Relaxed structures from a DFT study of a free-standing 1.15 nm diameter [110] nanowire of NiAl (Pm-3m); 36 atoms per repeat

They can include metastable forms, forms that only their symmetry keeps from distorting, and reference structures, such as a clean host or a free molecule. Many lattices were held, and may come from another functional.

A wire (18 Al and 18 Ni atoms), relaxed in PBEsol:
36
Lattice="4.0469 0 0 0 21.8 0 0 -10.9 18.8793" pbc="T F F"
Al 2.023 5.45 4.447
Al 0 3.399 4.561
Al 0 7.501 4.561
Ni 2.023 3.44 5.846
Ni 0 5.45 5.84
Ni 2.023 7.46 5.846
Ni 0 1.617 6.097
Ni 0 9.283 6.097
Al 2.023 1.364 7.318
Al 2.023 5.45 7.288
Al 2.023 9.536 7.318
Al 0 3.496 7.356
Al 0 7.405 7.356
Ni 0 1.506 8.741
Ni 2.023 3.456 8.744
Ni 2.023 7.444 8.744
Ni 0 9.394 8.741
Ni 0 5.45 8.783
Al 2.023 1.301 10.14
Al 2.023 5.45 10.131
Al 2.023 9.599 10.14
Al 0 3.433 10.154
Al 0 7.467 10.154
Ni 0 1.548 11.514
Ni 2.023 3.486 11.5
Ni 0 5.45 11.534
Ni 2.023 7.414 11.5
Ni 0 9.353 11.513
Al 2.023 1.542 12.922
Al 2.023 9.358 12.922
Al 2.023 5.45 12.957
Al 0 3.377 13.088
Al 0 7.523 13.088
Ni 2.023 3.598 14.303
Ni 0 5.45 14.281
Ni 2.023 7.302 14.303

A wire (18 Al and 18 Ni atoms), relaxed in r2SCAN:
36
Lattice="4.0469 0 0 0 21.8 0 0 -10.9 18.8793" pbc="T F F"
Al 2.023 5.45 4.462
Al 0 3.408 4.57
Al 0 7.493 4.57
Ni 2.023 3.443 5.844
Ni 2.023 7.458 5.844
Ni 0 5.45 5.853
Ni 0 1.614 6.088
Ni 0 9.286 6.088
Al 2.023 1.367 7.321
Al 2.023 5.45 7.293
Al 2.023 9.533 7.322
Al 0 3.485 7.361
Al 0 7.415 7.361
Ni 0 1.49 8.747
Ni 2.023 3.455 8.743
Ni 2.023 7.445 8.743
Ni 0 9.41 8.747
Ni 0 5.45 8.782
Al 2.023 1.307 10.135
Al 2.023 5.45 10.129
Al 2.023 9.594 10.136
Al 0 3.428 10.151
Al 0 7.472 10.151
Ni 0 1.542 11.506
Ni 2.023 3.493 11.503
Ni 0 5.45 11.534
Ni 2.023 7.407 11.503
Ni 0 9.358 11.507
Al 2.023 1.547 12.911
Al 2.023 9.353 12.911
Al 2.023 5.449 12.965
Al 0 3.375 13.083
Al 0 7.525 13.083
Ni 2.023 3.584 14.297
Ni 0 5.449 14.283
Ni 2.023 7.316 14.297

A wire (18 Al and 18 Ni atoms, net moment 0.7 μB), relaxed in r2SCAN:
36
Lattice="4.0469 0 0 0 21.8 0 0 -10.9 18.8793" pbc="T F F"
Al 2.023 5.451 4.469
Al 0 3.409 4.574
Al 0 7.492 4.574
Ni 2.023 3.443 5.849
Ni 2.023 7.459 5.85
Ni 0 5.451 5.86
Ni 0 1.615 6.088
Ni 0 9.286 6.089
Al 2.023 1.365 7.321
Al 2.023 5.45 7.298
Al 2.023 9.536 7.322
Al 0 3.484 7.364
Al 0 7.416 7.365
Ni 0 1.488 8.745
Ni 2.023 3.453 8.746
Ni 2.023 7.447 8.747
Ni 0 9.412 8.745
Ni 0 5.45 8.786
Al 2.023 1.301 10.132
Al 2.023 5.45 10.132
Al 2.023 9.599 10.132
Al 0 3.426 10.153
Al 0 7.473 10.153
Ni 0 1.533 11.5
Ni 2.023 3.489 11.504
Ni 0 5.449 11.537
Ni 2.023 7.41 11.504
Ni 0 9.367 11.5
Al 2.023 1.54 12.907
Al 2.023 9.36 12.907
Al 2.023 5.45 12.964
Al 0 3.368 13.079
Al 0 7.531 13.079
Ni 2.023 3.577 14.289
Ni 0 5.449 14.277
Ni 2.023 7.323 14.288
